Relaxed surfaces of Ir2Mo3O12 (Ia-3d)

Miller indices refer to the conventional cell with roughly a = 12.4 Å. A slab's termination, or an adsorbate's site, needn't be the most stable one. Unless it was free, the lattice is the bulk crystal's, which may come from another functional.

A (211) slab (16 Ir, 24 Mo and 96 O atoms), relaxed in r2SCAN+U with the first 80 atoms held:
136
Lattice="11.109 0 0 0 18.1409 0 0 0 26.4353" pbc="T T F"
O 8.522 10.715 9.211
O 2.968 16.497 9.211
Ir 1.851 0 9.347
Ir 7.406 0 9.347
Mo 10.183 2.268 9.347
Mo 4.629 6.803 9.347
Ir 1.851 9.07 9.347
Ir 7.406 9.07 9.347
Mo 10.183 11.338 9.347
Mo 4.629 15.873 9.347
O 0.735 1.644 9.482
O 6.29 7.426 9.482
O 5.755 10.01 9.947
O 0.201 10.06 9.86
O 0.201 17.201 9.947
O 5.755 17.151 9.86
Mo 6.48 3.401 10.001
Mo 0.926 5.669 10.001
O 6.906 1.694 10.267
O 1.352 7.376 10.267
O 2.669 12.901 10.415
O 8.223 14.311 10.415
O 4.819 3.596 10.609
O 10.374 5.475 10.609
O 10.292 12.616 10.58
O 4.737 14.595 10.58
O 2.968 9.775 10.838
O 8.522 17.436 10.838
O 7.607 4.485 10.851
O 2.052 4.585 10.851
O 9.757 2.891 10.958
O 4.203 6.179 10.958
O 7.906 9.121 11.274
Mo 4.629 10.204 11.31
Mo 10.183 17.007 11.31
O 2.351 18.091 11.274
O 4.737 11.911 11.801
O 10.292 15.3 11.801
Ir 3.703 4.535 11.965
Ir 9.257 4.535 11.965
Ir 3.703 13.606 11.965
Ir 9.257 13.606 11.965
O 8.223 11.911 12.129
O 2.669 15.3 12.129
Mo 8.332 10.204 12.62
Mo 2.777 17.007 12.62
O 5.055 9.121 12.656
O 10.609 18.091 12.656
O 3.203 2.891 12.972
O 8.758 6.179 12.972
O 5.354 4.485 13.079
O 10.908 4.585 13.079
O 9.993 9.775 13.092
O 4.438 17.436 13.092
O 8.141 3.596 13.321
O 2.587 5.475 13.321
O 2.669 12.616 13.35
O 8.223 14.595 13.35
O 10.292 12.901 13.515
O 4.737 14.311 13.515
O 6.054 1.694 13.663
O 0.5 7.376 13.663
Mo 6.48 3.401 13.929
Mo 0.926 5.669 13.929
O 7.205 10.01 13.983
O 1.651 17.201 13.983
O 1.651 10.06 14.07
O 7.205 17.151 14.07
O 1.116 1.644 14.448
O 6.671 7.426 14.448
Ir 0 0 14.583
Ir 5.554 0 14.583
Mo 2.777 2.268 14.583
Mo 8.332 6.803 14.583
Ir 0 9.07 14.583
Ir 5.554 9.07 14.583
Mo 2.777 11.338 14.583
Mo 8.332 15.873 14.583
O 4.438 10.715 14.719
O 9.993 16.497 14.719
O 4.474 17.832 5.849
O 9.758 9.2 6.076
O 4.61 2.394 6.201
O 10.367 6.37 6.384
Mo 4.621 0.914 7.018
Mo 10.176 8.079 7.255
O 7.509 13.732 7.411
O 4.857 15.486 7.442
Ir 11.029 5.098 7.53
O 2.115 13.512 7.703
Ir 5.714 13.909 7.726
O 10.661 11.954 7.841
O 6.192 0.687 7.933
O 0.704 8.428 7.868
O 10.137 3.561 8.02
O 3.05 0.822 8.137
O 1.601 5.22 8.199
O 4.578 5.569 8.198
O 6.633 3.722 8.347
O 4.689 12.477 8.277
O 2.348 10.705 8.36
O 10.115 14.757 8.366
O 7.925 16.469 8.421
O 8.925 8.116 8.539
Mo 2.859 12.386 8.709
Mo 8.474 14.803 8.713
O 9.038 1.014 8.832
O 3.483 8.087 8.802
O 3.922 1.014 15.097
O 9.478 8.087 15.128
Mo 10.101 12.387 15.221
Mo 4.487 14.802 15.218
O 4.036 8.116 15.392
O 5.036 16.468 15.509
O 6.328 3.722 15.583
O 10.613 10.706 15.569
O 2.847 14.754 15.565
O 0.25 5.223 15.732
O 8.383 5.569 15.732
O 8.271 12.477 15.654
O 9.913 0.819 15.796
O 2.827 3.561 15.91
O 6.769 0.687 15.996
O 1.148 8.428 16.061
O 2.299 11.954 16.089
O 10.847 13.512 16.225
Ir 7.247 13.91 16.204
Ir 1.931 5.096 16.398
O 5.453 13.732 16.521
O 8.104 15.488 16.488
Mo 2.785 8.077 16.675
Mo 8.339 0.914 16.913
O 2.594 6.367 17.543
O 8.35 2.398 17.725
O 3.203 9.195 17.857
O 8.483 17.837 18.086

A (211) slab with H2O added as an adsorbate (2 H, 16 Ir, 24 Mo and 97 O atoms), relaxed in r2SCAN+U with the first 40 atoms held:
139
Lattice="11.109 0 0 0 18.1409 0 0 0 26.4353" pbc="T T F"
O 4.474 17.832 5.85
O 9.758 9.2 6.076
O 4.61 2.394 6.201
O 10.367 6.37 6.384
Mo 4.621 0.914 7.018
Mo 10.176 8.079 7.255
O 7.509 13.732 7.411
O 4.857 15.486 7.442
Ir 11.029 5.098 7.53
O 2.115 13.512 7.704
Ir 5.714 13.909 7.726
O 10.661 11.954 7.841
O 6.192 0.687 7.934
O 0.704 8.428 7.868
O 10.137 3.561 8.021
O 3.05 0.822 8.137
O 1.601 5.22 8.199
O 4.578 5.569 8.198
O 6.633 3.722 8.347
O 4.689 12.477 8.278
O 2.348 10.705 8.36
O 10.115 14.757 8.366
O 7.925 16.469 8.421
O 8.925 8.116 8.539
Mo 2.859 12.386 8.709
Mo 8.474 14.803 8.713
O 9.038 1.014 8.832
O 3.483 8.087 8.802
O 8.522 10.715 9.211
O 2.968 16.497 9.211
Ir 1.851 0 9.347
Ir 7.406 0 9.347
Mo 10.183 2.268 9.347
Mo 4.629 6.803 9.347
Ir 1.851 9.07 9.347
Ir 7.406 9.07 9.347
Mo 10.183 11.338 9.347
Mo 4.629 15.873 9.347
O 0.735 1.644 9.482
O 6.29 7.426 9.482
O 5.798 17.087 9.841
O 0.191 10.036 9.896
O 0.145 17.191 9.856
Mo 6.455 3.37 9.994
Mo 0.904 5.693 9.998
O 5.795 10.035 10.004
O 1.328 7.375 10.24
O 6.907 1.657 10.319
O 2.64 12.929 10.387
O 8.237 14.279 10.412
O 4.715 3.556 10.513
O 10.323 12.654 10.588
O 10.372 5.523 10.684
O 4.674 14.67 10.658
O 2.969 9.785 10.805
O 8.533 17.418 10.828
O 9.792 2.95 10.919
O 7.599 4.437 10.904
O 1.97 4.562 10.85
O 4.142 6.134 10.961
O 7.899 9.087 11.193
Mo 4.61 10.191 11.331
Mo 10.196 17 11.268
O 2.005 17.985 11.281
O 4.676 11.9 11.818
O 10.351 15.302 11.788
Ir 3.663 4.474 11.916
Ir 9.251 4.508 12.019
Ir 3.623 13.59 11.974
Ir 9.305 13.626 11.975
O 8.278 11.932 12.132
O 2.58 15.241 12.19
O 10.656 0.032 12.545
O 4.956 9.034 12.647
Mo 8.241 10.214 12.57
Mo 2.465 16.942 12.656
O 5.352 4.379 12.959
O 8.752 6.147 13.021
O 3.192 2.911 13.084
O 10.921 4.573 13.101
O 9.797 9.644 13.192
O 2.476 12.636 13.241
O 4.022 17.626 13.155
O 2.537 5.483 13.255
O 6.089 1.494 13.379
O 8.219 3.509 13.381
O 8.333 14.688 13.354
O 6.711 16.805 13.463
O 10.306 12.92 13.577
O 4.66 14.175 13.564
Mo 6.467 3.21 13.774
O 0.493 7.359 13.811
O 1.443 10.02 13.894
O 7.012 10.131 13.857
Mo 0.91 5.663 13.964
O 1.244 17.02 13.956
Ir 5.496 18.03 14.402
Ir 10.89 0.14 14.498
O 1.227 1.493 14.535
O 6.634 7.537 14.54
Ir 5.454 9.128 14.543
Mo 2.558 11.31 14.452
Mo 7.962 16.012 14.465
Mo 8.263 6.772 14.649
O 9.482 16.921 14.561
Mo 2.85 2.186 14.657
Ir 10.993 9.06 14.653
O 4.251 10.716 14.669
O 4.108 1.075 15.206
O 3.891 8.068 15.188
Mo 9.951 12.392 15.249
Mo 4.378 14.737 15.236
O 9.441 7.973 15.31
O 6.195 3.361 15.434
O 4.906 16.429 15.424
O 8.086 12.489 15.495
O 10.423 10.696 15.593
O 2.728 14.694 15.553
O 7.15 18.087 15.57
O 0.213 5.171 15.768
O 8.154 5.52 15.775
O 10.031 1.071 15.885
O 2.001 11.891 15.943
O 2.754 3.458 16.021
O 1.119 8.57 16.138
Ir 7.074 13.891 16.144
Ir 1.911 5.051 16.386
O 10.607 13.478 16.355
O 7.897 15.483 16.367
O 6.002 9.375 16.545
Mo 2.779 8.094 16.57
O 5.308 13.729 16.615
Mo 8.373 0.684 16.779
H 6.531 8.622 16.844
H 5.204 9.425 17.12
O 2.59 6.405 17.442
O 7.812 2.086 17.525
O 3.485 9.182 17.681
O 8.701 17.704 18.002

A (211) slab with H2O added as an adsorbate (2 H, 16 Ir, 24 Mo and 97 O atoms), relaxed in r2SCAN+U with the first 40 atoms held:
139
Lattice="11.109 0 0 0 18.1409 0 0 0 26.4353" pbc="T T F"
O 4.474 17.832 5.85
O 9.758 9.2 6.076
O 4.61 2.394 6.201
O 10.367 6.37 6.384
Mo 4.621 0.914 7.018
Mo 10.176 8.079 7.255
O 7.509 13.732 7.411
O 4.857 15.486 7.442
Ir 11.029 5.098 7.53
O 2.115 13.512 7.704
Ir 5.714 13.909 7.726
O 10.661 11.954 7.841
O 6.192 0.687 7.934
O 0.704 8.428 7.868
O 10.137 3.561 8.021
O 3.05 0.822 8.137
O 1.601 5.22 8.199
O 4.578 5.569 8.198
O 6.633 3.722 8.347
O 4.689 12.477 8.278
O 2.348 10.705 8.36
O 10.115 14.757 8.366
O 7.925 16.469 8.421
O 8.925 8.116 8.539
Mo 2.859 12.386 8.709
Mo 8.474 14.803 8.713
O 9.038 1.014 8.832
O 3.483 8.087 8.802
O 8.522 10.715 9.211
O 2.968 16.497 9.211
Ir 1.851 0 9.347
Ir 7.406 0 9.347
Mo 10.183 2.268 9.347
Mo 4.629 6.803 9.347
Ir 1.851 9.07 9.347
Ir 7.406 9.07 9.347
Mo 10.183 11.338 9.347
Mo 4.629 15.873 9.347
O 0.735 1.644 9.482
O 6.29 7.426 9.482
O 5.798 17.087 9.84
O 0.191 10.035 9.895
O 0.144 17.192 9.853
Mo 6.457 3.37 9.994
Mo 0.906 5.692 9.999
O 5.796 10.034 10.007
O 1.327 7.375 10.241
O 6.907 1.656 10.319
O 2.641 12.93 10.387
O 8.242 14.278 10.412
O 4.717 3.557 10.515
O 10.33 12.655 10.585
O 10.375 5.519 10.688
O 4.674 14.672 10.66
O 2.967 9.787 10.803
O 8.533 17.417 10.828
O 9.791 2.947 10.92
O 7.601 4.435 10.906
O 1.974 4.564 10.851
O 4.144 6.135 10.962
O 7.897 9.084 11.194
Mo 4.607 10.193 11.331
Mo 10.197 17.001 11.266
O 2.006 17.985 11.28
O 4.675 11.902 11.819
O 10.354 15.304 11.788
Ir 3.665 4.476 11.918
Ir 9.254 4.504 12.023
Ir 3.622 13.591 11.974
Ir 9.312 13.625 11.973
O 8.288 11.931 12.125
O 2.578 15.241 12.189
O 10.658 0.034 12.541
Mo 8.232 10.216 12.569
O 4.944 9.036 12.65
Mo 2.463 16.943 12.655
O 5.354 4.38 12.964
O 8.761 6.143 13.027
O 3.193 2.914 13.088
O 10.924 4.567 13.103
O 9.774 9.628 13.208
O 2.47 12.635 13.235
O 4.021 17.623 13.156
O 2.538 5.486 13.256
O 8.334 14.687 13.349
O 6.087 1.493 13.379
O 8.221 3.506 13.385
O 6.706 16.801 13.464
O 10.31 12.919 13.579
O 4.656 14.176 13.566
Mo 6.468 3.208 13.777
O 0.489 7.357 13.814
O 6.988 10.161 13.844
O 1.423 10.022 13.883
Mo 0.91 5.661 13.965
O 1.243 17.021 13.954
Mo 2.537 11.311 14.447
Ir 5.494 18.03 14.403
Ir 10.888 0.142 14.495
O 1.226 1.494 14.533
O 6.652 7.574 14.51
Ir 5.448 9.144 14.541
Mo 7.963 16.01 14.461
Mo 8.26 6.775 14.649
O 9.479 16.926 14.553
Mo 2.848 2.186 14.658
Ir 10.984 9.054 14.659
O 4.227 10.716 14.678
O 4.106 1.074 15.206
O 3.894 8.069 15.19
Mo 4.379 14.737 15.239
O 9.449 7.953 15.335
Mo 9.953 12.388 15.251
O 6.193 3.352 15.437
O 4.901 16.431 15.427
O 8.087 12.487 15.49
O 10.412 10.689 15.599
O 2.731 14.686 15.563
O 7.146 18.091 15.572
O 0.209 5.173 15.768
O 8.106 5.527 15.774
O 10.029 1.07 15.884
O 1.963 11.892 15.932
O 2.745 3.453 16.028
O 1.123 8.571 16.136
Ir 7.08 13.892 16.14
Ir 1.906 5.05 16.388
O 10.597 13.475 16.363
O 7.906 15.483 16.362
O 5.998 9.418 16.542
Mo 2.782 8.094 16.572
O 5.315 13.731 16.615
Mo 8.371 0.686 16.779
H 6.562 8.698 16.857
H 5.201 9.448 17.121
O 2.588 6.405 17.442
O 7.813 2.091 17.524
O 3.486 9.183 17.683
O 8.696 17.707 18.003

A (211) slab with NH3 added as an adsorbate (3 H, 16 Ir, 24 Mo, 1 N and 96 O atoms), relaxed in r2SCAN+U with the first 40 atoms held:
140
Lattice="11.109 0 0 0 18.1409 0 0 0 26.4353" pbc="T T F"
O 4.474 17.832 5.85
O 9.758 9.2 6.076
O 4.61 2.394 6.201
O 10.367 6.37 6.384
Mo 4.621 0.914 7.018
Mo 10.176 8.079 7.255
O 7.509 13.732 7.411
O 4.857 15.486 7.442
Ir 11.029 5.098 7.53
O 2.115 13.512 7.704
Ir 5.714 13.909 7.726
O 10.661 11.954 7.841
O 6.192 0.687 7.934
O 0.704 8.428 7.868
O 10.137 3.561 8.021
O 3.05 0.822 8.137
O 1.601 5.22 8.199
O 4.578 5.569 8.198
O 6.633 3.722 8.347
O 4.689 12.477 8.278
O 2.348 10.705 8.36
O 10.115 14.757 8.366
O 7.925 16.469 8.421
O 8.925 8.116 8.539
Mo 2.859 12.386 8.709
Mo 8.474 14.803 8.713
O 9.038 1.014 8.832
O 3.483 8.087 8.802
O 8.522 10.715 9.211
O 2.968 16.497 9.211
Ir 1.851 0 9.347
Ir 7.406 0 9.347
Mo 10.183 2.268 9.347
Mo 4.629 6.803 9.347
Ir 1.851 9.07 9.347
Ir 7.406 9.07 9.347
Mo 10.183 11.338 9.347
Mo 4.629 15.873 9.347
O 0.735 1.644 9.482
O 6.29 7.426 9.482
O 5.798 17.086 9.841
O 0.191 10.036 9.895
O 0.145 17.191 9.853
Mo 6.457 3.37 9.994
Mo 0.909 5.693 9.998
O 5.798 10.02 10.026
O 1.328 7.376 10.242
O 6.907 1.656 10.319
O 2.644 12.926 10.39
O 8.239 14.283 10.414
O 4.719 3.559 10.516
O 10.323 12.657 10.587
O 10.377 5.519 10.685
O 4.669 14.675 10.662
O 2.959 9.794 10.803
O 8.536 17.419 10.827
O 9.794 2.946 10.921
O 7.604 4.434 10.903
O 1.976 4.564 10.851
O 4.144 6.137 10.963
O 7.918 9.082 11.189
Mo 4.598 10.191 11.34
Mo 10.199 17.003 11.268
O 2.007 17.979 11.28
O 4.686 11.903 11.823
O 10.352 15.307 11.793
Ir 3.667 4.478 11.919
Ir 9.256 4.507 12.019
Ir 3.627 13.586 11.978
Ir 9.305 13.63 11.974
O 8.273 11.939 12.116
O 2.578 15.236 12.2
O 10.662 0.039 12.541
Mo 8.251 10.221 12.559
O 4.9 9.071 12.681
Mo 2.467 16.94 12.657
O 5.355 4.384 12.966
O 8.758 6.151 13.007
O 3.198 2.911 13.085
O 10.924 4.573 13.104
O 9.812 9.674 13.188
O 2.496 12.61 13.246
O 4.026 17.623 13.156
O 2.538 5.486 13.257
O 6.089 1.498 13.375
O 8.223 3.512 13.383
O 8.333 14.69 13.355
O 6.72 16.812 13.455
O 10.288 12.918 13.585
O 4.667 14.173 13.565
Mo 6.471 3.213 13.776
O 0.482 7.358 13.809
O 7.02 10.147 13.846
O 1.486 9.996 13.929
Mo 0.911 5.665 13.967
O 1.246 17.023 13.956
Ir 5.502 18.033 14.398
Ir 10.896 0.148 14.496
O 1.235 1.498 14.536
O 6.632 7.558 14.479
Mo 2.576 11.31 14.485
Mo 7.97 16.022 14.46
Mo 8.251 6.79 14.624
Ir 5.479 9.167 14.599
O 9.491 16.928 14.554
Mo 2.859 2.189 14.659
Ir 10.996 9.061 14.653
O 4.278 10.766 14.772
O 4.115 1.074 15.206
Mo 4.391 14.736 15.236
O 9.416 8.004 15.293
O 3.932 8.131 15.318
Mo 9.956 12.388 15.259
O 6.2 3.357 15.437
O 4.921 16.428 15.42
O 8.086 12.45 15.544
O 10.43 10.693 15.605
O 2.742 14.694 15.56
O 7.16 18.094 15.563
O 0.216 5.161 15.767
O 8.123 5.548 15.76
O 10.037 1.079 15.883
O 1.959 11.919 15.941
O 2.767 3.464 16.019
O 1.089 8.537 16.146
Ir 7.096 13.896 16.153
Ir 1.912 5.05 16.393
O 10.592 13.487 16.365
O 7.906 15.495 16.362
N 6.137 9.429 16.533
Mo 2.748 8.106 16.644
H 6.773 10.223 16.576
O 5.328 13.734 16.618
Mo 8.379 0.692 16.775
H 6.644 8.614 16.874
H 5.358 9.605 17.173
O 7.816 2.094 17.521
O 2.574 6.389 17.474
O 3.322 9.188 17.819
O 8.705 17.711 17.998

A (211) slab with NH3 added as an adsorbate (3 H, 16 Ir, 24 Mo, 1 N and 96 O atoms), relaxed in r2SCAN+U with the first 40 atoms held:
140
Lattice="11.109 0 0 0 18.1409 0 0 0 26.4353" pbc="T T F"
O 4.474 17.832 5.85
O 9.758 9.2 6.076
O 4.61 2.394 6.201
O 10.367 6.37 6.384
Mo 4.621 0.914 7.018
Mo 10.176 8.079 7.255
O 7.509 13.732 7.411
O 4.857 15.486 7.442
Ir 11.029 5.098 7.53
O 2.115 13.512 7.704
Ir 5.714 13.909 7.726
O 10.661 11.954 7.841
O 6.192 0.687 7.934
O 0.704 8.428 7.868
O 10.137 3.561 8.021
O 3.05 0.822 8.137
O 1.601 5.22 8.199
O 4.578 5.569 8.198
O 6.633 3.722 8.347
O 4.689 12.477 8.278
O 2.348 10.705 8.36
O 10.115 14.757 8.366
O 7.925 16.469 8.421
O 8.925 8.116 8.539
Mo 2.859 12.386 8.709
Mo 8.474 14.803 8.713
O 9.038 1.014 8.832
O 3.483 8.087 8.802
O 8.522 10.715 9.211
O 2.968 16.497 9.211
Ir 1.851 0 9.347
Ir 7.406 0 9.347
Mo 10.183 2.268 9.347
Mo 4.629 6.803 9.347
Ir 1.851 9.07 9.347
Ir 7.406 9.07 9.347
Mo 10.183 11.338 9.347
Mo 4.629 15.873 9.347
O 0.735 1.644 9.482
O 6.29 7.426 9.482
O 5.798 17.086 9.841
O 0.191 10.036 9.895
O 0.145 17.192 9.853
Mo 6.458 3.37 9.994
Mo 0.909 5.692 9.999
O 5.797 10.024 10.019
O 1.328 7.376 10.242
O 6.907 1.656 10.319
O 2.643 12.925 10.39
O 8.238 14.283 10.413
O 4.72 3.56 10.518
O 10.322 12.656 10.587
O 10.376 5.517 10.683
O 4.668 14.673 10.661
O 2.961 9.792 10.804
O 8.534 17.419 10.827
O 9.794 2.945 10.922
O 7.606 4.433 10.904
O 1.977 4.565 10.853
O 4.145 6.138 10.963
O 7.916 9.085 11.19
Mo 4.6 10.192 11.336
Mo 10.198 17.003 11.267
O 2.006 17.98 11.281
O 4.684 11.903 11.824
O 10.351 15.307 11.791
Ir 3.668 4.48 11.921
Ir 9.258 4.505 12.019
Ir 3.625 13.587 11.978
Ir 9.304 13.63 11.973
O 8.273 11.938 12.118
O 2.577 15.237 12.198
O 10.658 0.037 12.542
Mo 8.258 10.22 12.56
O 4.916 9.069 12.672
Mo 2.467 16.94 12.657
O 5.357 4.386 12.965
O 8.76 6.149 13.01
O 3.198 2.917 13.091
O 10.927 4.573 13.104
O 9.824 9.678 13.18
O 2.495 12.615 13.25
O 4.026 17.623 13.155
O 2.54 5.49 13.259
O 6.087 1.501 13.376
O 8.224 3.51 13.384
O 8.331 14.69 13.355
O 6.721 16.815 13.458
O 10.288 12.919 13.582
O 4.663 14.175 13.565
Mo 6.471 3.215 13.776
O 0.486 7.362 13.808
O 1.493 9.999 13.934
O 7.037 10.138 13.855
Mo 0.912 5.668 13.966
O 1.245 17.024 13.955
Ir 5.501 18.035 14.399
Ir 10.893 0.147 14.496
O 1.231 1.497 14.534
O 6.629 7.546 14.481
Mo 2.587 11.312 14.485
Mo 7.968 16.02 14.463
Mo 8.254 6.789 14.626
Ir 5.484 9.161 14.592
O 9.489 16.926 14.56
Mo 2.854 2.189 14.661
Ir 11.002 9.065 14.652
O 4.291 10.765 14.757
O 4.112 1.075 15.206
Mo 4.387 14.739 15.236
O 9.418 8.009 15.285
O 3.926 8.132 15.292
Mo 9.96 12.393 15.258
O 6.201 3.36 15.437
O 4.921 16.429 15.42
O 10.436 10.698 15.602
O 8.091 12.455 15.552
O 2.738 14.701 15.559
O 7.156 18.098 15.566
O 0.211 5.178 15.769
O 8.135 5.549 15.765
O 10.034 1.082 15.88
O 2.754 3.457 16.028
O 1.985 11.914 15.95
O 1.094 8.543 16.147
Ir 7.089 13.894 16.155
Ir 1.908 5.05 16.39
O 10.61 13.489 16.356
O 7.898 15.493 16.366
N 6.139 9.409 16.53
Mo 2.757 8.11 16.629
H 6.86 10.126 16.561
O 5.32 13.732 16.616
Mo 8.378 0.697 16.775
H 6.547 8.552 16.899
H 5.376 9.688 17.15
O 7.817 2.099 17.522
O 2.586 6.392 17.458
O 3.348 9.19 17.795
O 8.706 17.716 17.998

A (211) slab with NH3 added as an adsorbate (3 H, 16 Ir, 24 Mo, 1 N and 96 O atoms), relaxed in r2SCAN+U with the first 40 atoms held:
140
Lattice="11.109 0 0 0 18.1409 0 0 0 26.4353" pbc="T T F"
O 4.474 17.832 5.85
O 9.758 9.2 6.076
O 4.61 2.394 6.201
O 10.367 6.37 6.384
Mo 4.621 0.914 7.018
Mo 10.176 8.079 7.255
O 7.509 13.732 7.411
O 4.857 15.486 7.442
Ir 11.029 5.098 7.53
O 2.115 13.512 7.704
Ir 5.714 13.909 7.726
O 10.661 11.954 7.841
O 6.192 0.687 7.934
O 0.704 8.428 7.868
O 10.137 3.561 8.021
O 3.05 0.822 8.137
O 1.601 5.22 8.199
O 4.578 5.569 8.198
O 6.633 3.722 8.347
O 4.689 12.477 8.278
O 2.348 10.705 8.36
O 10.115 14.757 8.366
O 7.925 16.469 8.421
O 8.925 8.116 8.539
Mo 2.859 12.386 8.709
Mo 8.474 14.803 8.713
O 9.038 1.014 8.832
O 3.483 8.087 8.802
O 8.522 10.715 9.211
O 2.968 16.497 9.211
Ir 1.851 0 9.347
Ir 7.406 0 9.347
Mo 10.183 2.268 9.347
Mo 4.629 6.803 9.347
Ir 1.851 9.07 9.347
Ir 7.406 9.07 9.347
Mo 10.183 11.338 9.347
Mo 4.629 15.873 9.347
O 0.735 1.644 9.482
O 6.29 7.426 9.482
O 5.795 17.088 9.839
O 0.194 10.038 9.9
Mo 6.447 3.371 9.991
Mo 0.892 5.698 9.998
O 0.153 17.226 9.969
O 5.829 10.022 10.072
O 1.336 7.375 10.242
O 6.911 1.661 10.318
O 2.658 12.905 10.396
O 8.227 14.277 10.412
O 4.691 3.532 10.465
O 10.309 12.661 10.58
O 4.7 14.644 10.638
O 10.358 5.561 10.687
O 1.947 4.554 10.845
O 2.981 9.793 10.796
O 8.516 17.429 10.834
O 9.792 2.985 10.906
O 7.579 4.453 10.901
O 4.139 6.111 10.952
O 8.038 9.026 11.144
O 2.057 18.045 11.285
Mo 4.61 10.189 11.359
Mo 10.16 17.04 11.354
O 4.715 11.893 11.839
Ir 3.653 4.433 11.887
O 10.293 15.327 11.852
Ir 9.233 4.536 12.015
Ir 3.658 13.565 11.964
Ir 9.282 13.61 11.986
O 8.279 11.882 12.126
O 2.628 15.218 12.08
Mo 8.339 10.151 12.533
Mo 2.536 16.906 12.584
O 10.508 0.064 12.659
O 4.901 8.98 12.672
O 5.352 4.303 12.9
O 3.191 2.845 13.045
O 10.903 4.591 13.1
O 8.682 6.153 13.054
O 4.083 17.582 13.131
O 9.916 9.661 13.163
O 2.55 5.426 13.255
O 2.542 12.597 13.262
O 6.171 1.432 13.396
O 8.217 3.525 13.369
O 8.322 14.616 13.413
O 6.798 16.743 13.472
O 10.294 12.883 13.564
O 4.657 14.163 13.573
Mo 6.48 3.174 13.749
O 0.54 7.332 13.815
O 7.094 9.891 13.773
O 1.546 9.977 13.941
O 1.337 16.825 13.889
Mo 0.93 5.63 13.972
Ir 5.565 17.958 14.392
Ir 5.497 8.953 14.488
Mo 2.691 11.254 14.459
Mo 8.001 15.945 14.546
O 1.353 1.278 14.564
Mo 2.916 2.106 14.627
O 4.379 10.624 14.576
Ir 11.054 18.033 14.619
Mo 8.307 6.727 14.729
Ir 11.067 9.039 14.652
O 9.601 16.71 14.697
O 6.605 7.405 14.852
O 4.195 1.027 15.192
Mo 9.997 12.371 15.247
O 3.954 8.044 15.307
O 9.476 7.987 15.256
Mo 4.378 14.7 15.251
O 9.77 1.239 15.378
O 6.182 3.384 15.399
O 4.949 16.375 15.425
O 10.53 10.695 15.584
O 8.142 12.424 15.565
O 2.73 14.726 15.612
O 7.188 17.917 15.59
O 0.237 5.126 15.772
O 8.403 5.454 15.822
O 2.75 3.361 15.998
O 2.239 11.837 15.984
O 1.147 8.497 16.148
Ir 7.079 13.808 16.185
O 10.696 13.485 16.305
Ir 1.931 4.967 16.385
O 7.879 15.398 16.453
H 1.01 16.624 16.482
N 0.557 17.537 16.517
Mo 8.472 0.759 16.568
O 5.296 13.665 16.608
Mo 2.792 8.036 16.662
H 1.221 0.061 16.905
H 10.847 17.491 17.149
O 7.866 2.12 17.363
O 2.6 6.298 17.463
O 9.199 17.837 17.717
O 3.333 9.085 17.859

A (211) slab (16 Ir, 24 Mo and 96 O atoms), relaxed in r2SCAN+U with the first 40 atoms held:
136
Lattice="11.109 0 0 0 18.1409 0 0 0 26.4353" pbc="T T F"
O 4.474 17.832 5.85
O 9.758 9.2 6.076
O 4.61 2.394 6.201
O 10.367 6.37 6.384
Mo 4.621 0.914 7.018
Mo 10.176 8.079 7.255
O 7.509 13.732 7.411
O 4.857 15.486 7.442
Ir 11.029 5.098 7.53
O 2.115 13.512 7.704
Ir 5.714 13.909 7.726
O 10.661 11.954 7.841
O 6.192 0.687 7.934
O 0.704 8.428 7.868
O 10.137 3.561 8.021
O 3.05 0.822 8.137
O 1.601 5.22 8.199
O 4.578 5.569 8.198
O 6.633 3.722 8.347
O 4.689 12.477 8.278
O 2.348 10.705 8.36
O 10.115 14.757 8.366
O 7.925 16.469 8.421
O 8.925 8.116 8.539
Mo 2.859 12.386 8.709
Mo 8.474 14.803 8.713
O 9.038 1.014 8.832
O 3.483 8.087 8.802
O 8.522 10.715 9.211
O 2.968 16.497 9.211
Ir 1.851 0 9.347
Ir 7.406 0 9.347
Mo 10.183 2.268 9.347
Mo 4.629 6.803 9.347
Ir 1.851 9.07 9.347
Ir 7.406 9.07 9.347
Mo 10.183 11.338 9.347
Mo 4.629 15.873 9.347
O 0.735 1.644 9.482
O 6.29 7.426 9.482
O 5.799 17.086 9.841
O 0.192 10.037 9.896
O 0.145 17.185 9.856
Mo 6.451 3.37 9.993
Mo 0.895 5.696 10.002
O 5.83 10.029 10.073
O 1.333 7.375 10.241
O 6.911 1.658 10.32
O 2.646 12.92 10.393
O 8.227 14.265 10.406
O 4.707 3.548 10.498
O 10.318 12.648 10.59
O 10.364 5.552 10.699
O 4.66 14.679 10.665
O 1.958 4.561 10.85
O 2.981 9.801 10.791
O 8.532 17.416 10.826
O 9.796 2.977 10.911
O 7.586 4.447 10.902
O 4.141 6.128 10.958
O 8.028 9.032 11.147
Mo 10.193 16.987 11.265
O 2.006 17.971 11.281
Mo 4.606 10.211 11.354
O 4.7 11.923 11.815
O 10.33 15.285 11.78
Ir 3.656 4.46 11.908
Ir 9.233 4.526 12.023
Ir 3.627 13.584 11.985
Ir 9.288 13.605 11.974
O 8.265 11.893 12.137
O 2.564 15.221 12.209
O 10.655 0.013 12.545
Mo 8.321 10.159 12.536
O 4.893 9.011 12.675
Mo 2.461 16.929 12.66
O 5.345 4.361 12.947
O 3.187 2.884 13.069
O 10.901 4.587 13.115
O 8.67 6.138 13.058
O 9.899 9.666 13.157
O 4.022 17.602 13.159
O 2.538 5.451 13.262
O 2.528 12.595 13.273
O 6.085 1.478 13.393
O 8.212 3.494 13.364
O 8.32 14.666 13.356
O 6.706 16.784 13.474
O 10.299 12.905 13.563
O 4.665 14.174 13.571
Mo 6.463 3.198 13.767
O 0.517 7.343 13.805
O 7.079 9.9 13.779
O 1.526 9.979 13.935
Mo 0.917 5.646 13.98
O 1.244 17.016 13.96
Ir 5.492 18.012 14.41
Ir 10.883 0.129 14.5
O 1.219 1.487 14.536
Ir 5.48 8.963 14.492
Mo 2.669 11.253 14.469
Mo 7.961 15.99 14.471
Mo 2.847 2.172 14.649
Ir 11.045 9.046 14.646
O 4.362 10.632 14.591
O 9.479 16.904 14.557
Mo 8.287 6.729 14.726
O 6.585 7.407 14.839
O 4.102 1.059 15.203
O 9.454 7.992 15.247
Mo 9.983 12.38 15.242
Mo 4.376 14.723 15.248
O 3.939 8.053 15.315
O 6.213 3.386 15.426
O 4.903 16.414 15.436
O 8.121 12.471 15.53
O 10.497 10.697 15.576
O 2.727 14.679 15.563
O 7.144 18.069 15.579
O 0.215 5.143 15.777
O 8.378 5.461 15.827
O 10.023 1.055 15.887
O 2.776 3.448 16.006
O 2.198 11.819 15.992
O 1.124 8.509 16.143
Ir 7.091 13.873 16.157
O 10.688 13.468 16.314
Ir 1.907 5.021 16.405
O 7.908 15.468 16.376
O 5.321 13.719 16.616
Mo 2.77 8.063 16.667
Mo 8.365 0.674 16.785
O 7.799 2.082 17.516
O 2.568 6.339 17.499
O 3.303 9.133 17.848
O 8.691 17.703 18.016
